Relaxed structures from a DFT study of gaseous Ir(EtCp)(CO)2; name: dicarbonyl(ethylcyclopentadienyl)iridium

They can include metastable forms and fragments. An ion may have rearranged or come apart. Learned potentials proposed many of the starting structures.

The neutral form of Ir(EtCp)(CO)2 (9 C, 9 H, 1 Ir and 2 O atoms, singlet), relaxed in ωB97X-D3(BJ):
21
pbc="F F F"
Ir 0.796 1.21 -0.038
C 0.967 -1.069 0.08
C -0.316 -0.702 0.562
C -1.656 -1.141 0.034
C -1.712 -1.298 -1.484
C -0.105 0.15 1.713
C 1.294 0.257 1.974
C 1.959 -0.441 0.92
H 1.174 -1.701 -0.781
H -2.414 -0.413 0.365
H -1.918 -2.098 0.52
H -2.717 -1.607 -1.808
H -1.001 -2.062 -1.837
H -1.458 -0.349 -1.98
H -0.901 0.584 2.318
H 1.764 0.799 2.793
H 3.037 -0.546 0.808
C 2.014 1.993 -1.205
O 2.782 2.457 -1.924
C -0.41 2.573 -0.41
O -1.178 3.403 -0.619

The cation of Ir(EtCp)(CO)2 (9 C, 9 H, 1 Ir and 2 O atoms, charge +1, doublet), relaxed in ωB97X-D3(BJ):
21
pbc="F F F"
Ir 0.453 1.263 -0.122
C 1.085 -0.841 0.016
C -0.24 -0.78 0.568
C -1.461 -1.491 0.065
C -1.54 -1.611 -1.456
C -0.185 0.145 1.664
C 1.183 0.558 1.859
C 1.968 -0.052 0.84
H 1.391 -1.447 -0.836
H -2.352 -0.982 0.465
H -1.45 -2.495 0.525
H -2.46 -2.138 -1.747
H -0.693 -2.181 -1.869
H -1.556 -0.618 -1.934
H -1.03 0.424 2.294
H 1.55 1.23 2.635
H 3.042 0.07 0.698
C 1.317 1.803 -1.76
O 1.864 2.082 -2.71
C -0.243 3.021 0.263
O -0.64 4.042 0.542

The anion of Ir(EtCp)(CO)2 (9 C, 9 H, 1 Ir and 2 O atoms, charge -1, doublet), relaxed in ωB97X-D3(BJ):
21
pbc="F F F"
Ir 0.857 1.378 -0.17
C 0.887 -1.107 -0.071
C -0.305 -0.71 0.607
C -1.727 -0.939 0.163
C -1.857 -1.442 -1.274
C 0.086 0.022 1.769
C 1.511 0.043 1.828
C 2.006 -0.657 0.693
H 0.939 -1.674 -1
H -2.275 0.016 0.258
H -2.22 -1.652 0.851
H -2.916 -1.552 -1.561
H -1.37 -2.423 -1.402
H -1.383 -0.732 -1.969
H -0.594 0.475 2.492
H 2.113 0.531 2.596
H 3.055 -0.795 0.431
C 2.118 2.629 -0.551
O 2.805 3.521 -0.882
C -0.544 2.161 -1.078
O -1.184 2.904 -1.731
